Relaxed structures: I4/mmm K2MgH4(001) on P63mc CdS(10-10)

5 cells of K2MgH4(001) on 3 of CdS(10-10), with [010] along [1-210]; the film is strained by +4.1% and +1.8% in the plane and −1.1% along its normal. The learned potential PET-MAD placed the film on the substrate, for up to three pairs of terminations. DFT then relaxed up to 6 Å on each side of the interface, with the rest of the substrate held and the rest of the film rigid, and the same atoms of each slab alone.

The interface (36 Cd, 60 H, 30 K, 15 Mg and 36 S atoms), relaxed in r2SCAN+rVV10:
177
Lattice="4.1492 0 0 0 20.2823 0 0 0 51.84" pbc="T T F"
S 2.075 4.019 6.538
S 2.075 10.78 6.538
S 2.075 17.541 6.538
Cd 2.078 6.305 7.29
Cd 2.078 13.066 7.29
Cd 2.078 19.826 7.29
Cd 0 3.365 7.778
Cd 0 10.125 7.778
Cd 0 16.886 7.778
S 0.002 0.775 7.927
S 0.002 7.536 7.927
S 0.002 14.296 7.927
S 0 4.176 10.243
S 0 10.937 10.243
S 0 17.698 10.243
Cd 0 6.713 10.346
Cd 0 13.474 10.346
Cd 0 20.235 10.346
S 2.075 0.842 11.47
Cd 2.075 3.383 11.47
S 2.075 7.603 11.47
Cd 2.075 10.144 11.47
S 2.075 14.364 11.47
Cd 2.075 16.905 11.47
Cd 2.075 0.003 13.866
S 2.075 4.223 13.866
Cd 2.075 6.763 13.866
S 2.075 10.984 13.866
Cd 2.075 13.524 13.866
S 2.075 17.744 13.866
S 0 0.842 15.063
Cd 0 3.383 15.063
S 0 7.603 15.063
Cd 0 10.144 15.063
S 0 14.364 15.063
Cd 0 16.905 15.063
Cd 0 0.003 17.459
S 0 4.223 17.459
Cd 0 6.763 17.459
S 0 10.984 17.459
Cd 0 13.524 17.459
S 0 17.744 17.459
S 2.075 0.842 18.657
Cd 2.075 3.383 18.657
S 2.075 7.603 18.657
Cd 2.075 10.144 18.657
S 2.075 14.364 18.657
Cd 2.075 16.905 18.657
Cd 2.075 0.003 21.052
S 2.075 4.223 21.052
Cd 2.075 6.763 21.052
S 2.075 10.984 21.052
Cd 2.075 13.524 21.052
S 2.075 17.744 21.052
S 0 0.965 22.065
S 0 7.632 22.205
S 0 14.358 22.17
Cd 0 16.867 22.204
Cd 0 3.503 22.335
Cd 0 10.2 22.333
Cd 0.007 20.235 24.312
Cd 0.006 6.769 24.578
Cd 0.002 13.735 24.603
S 0.007 17.713 24.588
S 0.008 11.114 24.749
S 0.009 4.137 24.825
S 2.081 0.505 25.621
S 2.081 7.595 25.739
S 2.077 14.52 25.805
Cd 2.084 2.984 25.857
Cd 2.083 10.123 25.883
Cd 2.082 17.103 25.866
H 2.085 17.73 27.665
H 2.087 2.921 27.768
H 2.087 10.408 27.771
K 0.009 20.119 27.814
K 0.015 12.43 28.03
K 0.014 4.615 28.112
K 0.012 8.047 28.143
K 0.011 15.744 28.186
H 2.088 6.163 28.457
H 2.09 14.097 28.59
H 2.086 0.012 29.665
H 0.013 2.117 29.773
Mg 2.087 2.211 29.897
H 0.012 18.24 29.854
H 0.014 10.21 30.034
Mg 2.087 18.198 30.001
H 2.089 8.28 30.14
H 2.088 4.127 30.214
Mg 2.088 10.216 30.209
H 2.088 16.279 30.203
H 0.014 6.206 30.315
Mg 2.088 6.202 30.269
H 2.088 12.117 30.303
Mg 2.088 14.144 30.367
H 0.014 14.187 30.403
K 0.013 0.076 31.785
H 2.088 1.954 31.867
H 2.087 18.441 31.943
K 0.015 4.083 32.001
K 0.013 16.307 32.041
K 0.014 8.208 32.074
K 0.015 12.148 32.115
H 2.089 6.181 32.199
H 2.089 10.15 32.166
H 2.089 14.248 32.27
H 0.02 0.057 34.79
H 0.02 4.114 34.79
H 0.02 8.17 34.79
H 0.02 12.227 34.79
H 0.02 16.283 34.79
K 2.094 2.085 34.851
K 2.094 6.142 34.851
K 2.094 10.198 34.851
K 2.094 14.255 34.851
K 2.094 18.311 34.851
Mg 0.02 0.057 36.766
H 2.096 0.057 36.765
H 0.02 2.085 36.765
Mg 0.02 4.113 36.766
H 2.096 4.113 36.765
H 0.02 6.142 36.765
Mg 0.02 8.17 36.766
H 2.096 8.169 36.765
H 0.02 10.198 36.765
Mg 0.02 12.226 36.766
H 2.096 12.226 36.765
H 0.02 14.255 36.765
Mg 0.02 16.283 36.766
H 2.096 16.282 36.765
H 0.02 18.311 36.765
H 0.02 0.058 38.742
K 2.095 2.085 38.68
H 0.02 4.114 38.742
K 2.095 6.142 38.68
H 0.02 8.171 38.742
K 2.095 10.198 38.68
H 0.02 12.227 38.742
K 2.095 14.255 38.68
H 0.02 16.284 38.742
K 2.095 18.311 38.68
H 2.09 2.084 41.412
H 2.09 6.14 41.412
H 2.09 10.197 41.412
H 2.09 14.253 41.412
H 2.09 18.309 41.412
K 0.013 0.053 41.495
K 0.013 4.11 41.495
K 0.013 8.166 41.495
K 0.013 12.223 41.495
K 0.013 16.279 41.495
H 2.099 0.058 43.37
H 0.015 2.09 43.381
Mg 2.095 2.086 43.392
H 2.099 4.114 43.37
H 0.015 6.146 43.381
Mg 2.095 6.142 43.392
H 2.099 8.171 43.37
H 0.015 10.203 43.381
Mg 2.095 10.198 43.392
H 2.099 12.227 43.37
H 0.015 14.259 43.381
Mg 2.095 14.255 43.392
H 2.099 16.284 43.37
H 0.015 18.316 43.381
Mg 2.095 18.311 43.392
K 0.018 0.052 45.291
H 2.085 2.081 45.349
K 0.018 4.109 45.291
H 2.085 6.138 45.349
K 0.018 8.165 45.291
H 2.085 10.194 45.349
K 0.018 12.222 45.291
H 2.085 14.251 45.349
K 0.018 16.278 45.291
H 2.085 18.307 45.349

The strained slab of I4/mmm K2MgH4(001) alone (60 H, 30 K and 15 Mg atoms), relaxed in r2SCAN+rVV10:
105
Lattice="4.1492 0 0 0 20.2823 0 0 0 30.24" pbc="T T F"
H 2.094 2.088 6.522
H 2.095 6.144 6.523
H 2.095 10.199 6.524
H 2.095 14.256 6.522
H 2.094 18.314 6.522
K 0.019 0.06 6.595
K 0.02 4.116 6.595
K 0.021 8.171 6.597
K 0.02 12.227 6.596
K 0.02 16.285 6.594
H 2.095 0.06 8.499
H 0.02 2.088 8.498
Mg 2.095 2.088 8.494
H 2.095 4.116 8.5
H 0.021 6.144 8.499
Mg 2.095 6.144 8.495
H 2.096 8.172 8.502
H 0.021 10.2 8.499
Mg 2.095 10.2 8.496
H 2.096 12.229 8.501
H 0.021 14.258 8.498
Mg 2.095 14.258 8.494
H 2.095 16.286 8.5
H 0.021 18.315 8.498
Mg 2.095 18.314 8.494
K 0.021 0.06 10.399
K 0.021 4.116 10.4
K 0.021 8.173 10.4
K 0.021 12.231 10.399
K 0.021 16.287 10.399
H 2.095 2.088 10.469
H 2.095 6.144 10.47
H 2.096 10.201 10.47
H 2.096 14.259 10.469
H 2.095 18.315 10.469
H 0.025 0.062 13.136
H 0.025 4.119 13.136
H 0.025 8.175 13.136
H 0.025 12.232 13.136
H 0.025 16.288 13.136
K 2.099 2.09 13.198
K 2.099 6.147 13.198
K 2.099 10.203 13.198
K 2.099 14.259 13.198
K 2.099 18.316 13.198
Mg 0.025 0.062 15.112
H 2.101 0.061 15.112
H 0.025 2.09 15.112
Mg 0.025 4.118 15.112
H 2.101 4.118 15.112
H 0.025 6.146 15.112
Mg 0.025 8.175 15.112
H 2.101 8.174 15.112
H 0.025 10.203 15.112
Mg 0.025 12.231 15.112
H 2.101 12.231 15.112
H 0.025 14.259 15.112
Mg 0.025 16.287 15.112
H 2.101 16.287 15.112
H 0.025 18.316 15.112
K 2.1 2.09 17.026
K 2.1 6.146 17.026
K 2.1 10.203 17.026
K 2.1 14.259 17.026
K 2.1 18.316 17.026
H 0.025 0.062 17.089
H 0.025 4.119 17.089
H 0.025 8.175 17.089
H 0.025 12.232 17.089
H 0.025 16.288 17.089
K 0.019 0.058 19.841
H 2.095 2.088 19.758
K 0.019 4.114 19.841
H 2.095 6.145 19.758
K 0.019 8.171 19.841
H 2.095 10.201 19.758
K 0.019 12.227 19.841
H 2.095 14.258 19.758
K 0.019 16.284 19.841
H 2.095 18.314 19.758
H 2.104 0.063 21.717
H 0.021 2.095 21.727
Mg 2.1 2.09 21.739
H 2.104 4.119 21.717
Mg 2.1 6.147 21.739
H 0.021 6.151 21.727
H 2.104 8.176 21.717
H 0.021 10.208 21.727
Mg 2.1 10.203 21.739
H 2.104 12.232 21.717
H 0.021 14.264 21.727
Mg 2.1 14.26 21.739
H 2.104 16.288 21.717
H 0.021 18.32 21.727
Mg 2.1 18.316 21.739
K 0.023 0.057 23.638
K 0.023 4.114 23.638
K 0.023 8.17 23.638
K 0.023 12.227 23.638
K 0.023 16.283 23.638
H 2.09 2.086 23.695
H 2.09 6.143 23.695
H 2.09 10.199 23.695
H 2.09 14.255 23.695
H 2.09 18.312 23.695
